Relaxed crystal structures

Sc5Se4S (R-3m), relaxed in r2SCAN:
{"group": "R-3m", "cell": {"a": 3.775, "c": 48.117}, "sites": [["S", "3a", 0, 0, 0], ["Sc", "3b", 0, 0, 0.5], ["Sc", "6c", 0, 0, 0.3048], ["Sc", "6c", 0, 0, 0.2334], ["Se", "6c", 0, 0, 0.3984], ["Se", "6c", 0, 0, 0.1332]]}
